Relaxed structures from a DFT study of BF3 adsorbed on bare rutile TiO2(110)

They can include metastable forms and reference structures, such as a clean host or a free molecule. Learned potentials proposed many of the starting structures, and made any amorphous part.

A slab (BF3H12O78Ti36), relaxed in r2SCAN+rVV10 with the first 54 atoms held:
130
Lattice="10.9719 0 0 3.3121 10.4601 0 0 0 27" pbc="T T F"
H 0.693 0.504 5
H 3.074 2.247 5
H 5.455 3.991 5
H 7.835 5.734 5
H 10.216 7.477 5
H 12.597 9.221 5
H 6.201 1.511 5.433
O 2.484 1.582 5.391
O 4.865 3.325 5.391
H 8.581 3.255 5.433
H 10.962 4.998 5.433
O 7.245 5.068 5.391
H 2.371 6.741 5.433
O 9.626 6.812 5.391
H 4.751 8.485 5.433
O 12.007 8.555 5.391
H 7.132 10.228 5.433
O 3.415 10.299 5.391
O 6.676 0.872 6.001
O 9.057 2.615 6.001
O 11.438 4.358 6.001
O 2.846 6.102 6.001
O 5.227 7.845 6.001
O 7.608 9.588 6.001
Ti 0 0 7.27
Ti 5.486 0 7.27
O 9.032 0.152 7.27
O 4.321 1.591 7.27
Ti 2.381 1.743 7.27
Ti 7.867 1.743 7.27
O 11.413 1.895 7.27
O 6.701 3.335 7.27
Ti 4.761 3.487 7.27
Ti 10.247 3.487 7.27
O 2.821 3.639 7.27
O 9.082 5.078 7.27
Ti 1.656 5.23 7.27
Ti 7.142 5.23 7.27
O 5.202 5.382 7.27
O 11.463 6.821 7.27
Ti 4.037 6.973 7.27
Ti 9.523 6.973 7.27
O 7.583 7.125 7.27
O 2.871 8.565 7.27
Ti 6.417 8.717 7.27
Ti 11.903 8.717 7.27
O 9.963 8.869 7.27
O 5.252 10.308 7.27
O 6.676 0.872 8.538
O 9.057 2.615 8.538
O 11.438 4.358 8.538
O 2.846 6.102 8.538
O 5.227 7.845 8.538
O 7.608 9.588 8.538
O 2.402 1.731 9.306
O 4.782 3.474 9.306
O 7.165 5.219 9.307
O 9.547 6.964 9.312
O 11.92 8.702 9.312
O 3.33 10.446 9.307
Ti 1.226 0.834 10.464
O 11.024 2.435 10.547
Ti 3.608 2.582 10.467
O 2.434 4.178 10.546
Ti 5.993 4.326 10.463
O 4.815 5.923 10.546
Ti 8.375 6.073 10.471
Ti 10.751 7.811 10.488
Ti 13.125 9.55 10.471
O 8.643 0.693 10.553
O 4.739 1.03 10.561
O 7.122 2.775 10.56
O 9.501 4.516 10.564
O 11.882 6.259 10.569
O 7.195 7.667 10.553
O 3.291 8.002 10.564
O 9.575 9.41 10.561
O 5.669 9.745 10.56
Ti 6.705 0.843 10.686
Ti 9.087 2.584 10.687
Ti 11.467 4.326 10.679
Ti 2.879 6.071 10.679
Ti 5.257 7.814 10.687
Ti 7.637 9.56 10.686
O 2.395 1.737 11.845
O 4.776 3.48 11.845
O 7.151 5.223 11.843
O 3.329 10.458 11.843
O 9.531 6.961 11.852
O 11.926 8.714 11.852
O 6.694 0.87 12.528
O 9.08 2.595 12.531
O 11.464 4.326 12.523
O 2.879 6.074 12.523
O 5.249 7.824 12.531
O 7.614 9.578 12.528
Ti 2.398 1.728 13.639
Ti 4.782 3.474 13.639
Ti 7.159 5.218 13.637
Ti 3.33 10.449 13.637
Ti 9.533 6.964 13.659
Ti 11.921 8.713 13.659
O 9.062 5.096 13.937
O 11.459 6.838 13.914
O 2.872 8.597 13.938
O 10.005 8.824 13.902
O 9.086 0.106 13.961
O 4.31 1.618 13.963
Ti 7.884 1.733 14.016
O 11.466 1.847 13.974
O 6.688 3.36 13.963
Ti 10.265 3.475 14.014
O 2.871 3.583 13.972
Ti 1.685 5.202 13.984
O 5.244 5.325 13.973
Ti 4.054 6.962 14.014
O 7.622 7.068 13.961
Ti 6.434 8.705 14.016
O 5.243 10.337 13.963
Ti 8.814 10.45 14.006
O 6.699 0.847 15.076
O 9.076 2.606 15.079
O 11.444 4.38 15.071
O 2.835 6.109 15.071
O 5.241 7.833 15.079
O 7.636 9.567 15.076
F 9.895 7.036 16.123
F 11.742 8.389 16.125
B 11.126 7.291 16.557
F 11.666 6.552 17.471

A slab (BF3H12O78Ti36), relaxed in r2SCAN+rVV10 with the first 54 atoms held:
130
Lattice="10.9719 0 0 3.3121 10.4601 0 0 0 27" pbc="T T F"
H 0.693 0.504 5
H 3.074 2.247 5
H 5.455 3.991 5
H 7.835 5.734 5
H 10.216 7.477 5
H 12.597 9.221 5
H 6.201 1.511 5.433
O 2.484 1.582 5.391
O 4.865 3.325 5.391
H 8.581 3.255 5.433
H 10.962 4.998 5.433
O 7.245 5.068 5.391
H 2.371 6.741 5.433
O 9.626 6.812 5.391
H 4.751 8.485 5.433
O 12.007 8.555 5.391
H 7.132 10.228 5.433
O 3.415 10.299 5.391
O 6.676 0.872 6.001
O 9.057 2.615 6.001
O 11.438 4.358 6.001
O 2.846 6.102 6.001
O 5.227 7.845 6.001
O 7.608 9.588 6.001
Ti 0 0 7.27
Ti 5.486 0 7.27
O 9.032 0.152 7.27
O 4.321 1.591 7.27
Ti 2.381 1.743 7.27
Ti 7.867 1.743 7.27
O 11.413 1.895 7.27
O 6.701 3.335 7.27
Ti 4.761 3.487 7.27
Ti 10.247 3.487 7.27
O 2.821 3.639 7.27
O 9.082 5.078 7.27
Ti 1.656 5.23 7.27
Ti 7.142 5.23 7.27
O 5.202 5.382 7.27
O 11.463 6.821 7.27
Ti 4.037 6.973 7.27
Ti 9.523 6.973 7.27
O 7.583 7.125 7.27
O 2.871 8.565 7.27
Ti 6.417 8.717 7.27
Ti 11.903 8.717 7.27
O 9.963 8.869 7.27
O 5.252 10.308 7.27
O 6.676 0.872 8.538
O 9.057 2.615 8.538
O 11.438 4.358 8.538
O 2.846 6.102 8.538
O 5.227 7.845 8.538
O 7.608 9.588 8.538
O 2.388 1.718 9.3
O 4.786 3.471 9.295
O 7.167 5.212 9.305
O 9.546 6.956 9.295
O 11.94 8.713 9.299
O 3.334 10.447 9.316
Ti 3.557 2.576 10.417
Ti 10.77 7.859 10.417
O 2.433 4.186 10.531
Ti 5.968 4.335 10.467
O 4.813 5.918 10.531
Ti 8.371 6.083 10.467
O 7.199 7.666 10.531
O 9.569 9.412 10.53
O 8.632 0.7 10.557
Ti 1.161 0.809 10.572
O 4.738 1.017 10.554
O 11.021 2.45 10.558
O 7.119 2.769 10.563
O 9.505 4.517 10.563
Ti 2.858 6.093 10.593
O 11.894 6.258 10.554
O 3.296 7.986 10.57
Ti 7.629 9.572 10.593
Ti 13.172 9.618 10.572
O 5.687 9.736 10.57
Ti 6.694 0.859 10.677
Ti 9.078 2.596 10.68
Ti 11.461 4.335 10.677
Ti 5.254 7.818 10.697
O 2.408 1.759 11.826
O 4.777 3.481 11.836
O 7.154 5.228 11.84
O 9.536 6.966 11.837
O 11.894 8.705 11.826
O 3.329 10.451 11.851
O 6.686 0.848 12.531
O 9.07 2.608 12.532
O 11.468 4.349 12.532
O 2.888 6.065 12.514
O 5.274 7.791 12.536
O 7.641 9.544 12.514
Ti 2.396 1.724 13.618
Ti 4.781 3.461 13.624
Ti 7.154 5.226 13.635
Ti 9.554 6.956 13.624
Ti 11.93 8.705 13.617
O 9.058 0.082 13.931
O 4.325 1.615 13.937
O 11.483 1.858 13.931
O 11.45 6.833 13.937
Ti 3.956 6.874 13.872
O 2.851 8.535 13.859
Ti 6.548 8.772 13.873
O 5.298 10.327 13.859
Ti 5.554 0.008 14.003
Ti 7.899 1.738 14.004
O 6.695 3.365 13.956
Ti 10.255 3.463 14.004
O 2.876 3.584 13.959
O 9.067 5.102 13.955
Ti 1.64 5.176 14.003
O 5.251 5.344 13.971
O 7.616 7.076 13.971
O 10.011 8.809 13.959
Ti 3.342 10.432 14.051
O 2.868 6.084 15.038
O 7.629 9.571 15.038
O 6.707 0.866 15.081
O 9.089 2.584 15.077
O 11.445 4.336 15.081
O 5.191 7.906 15.159
F 3.441 10.297 15.819
B 4.952 8.233 16.461
F 3.941 7.699 17.118
F 5.766 9.036 17.118
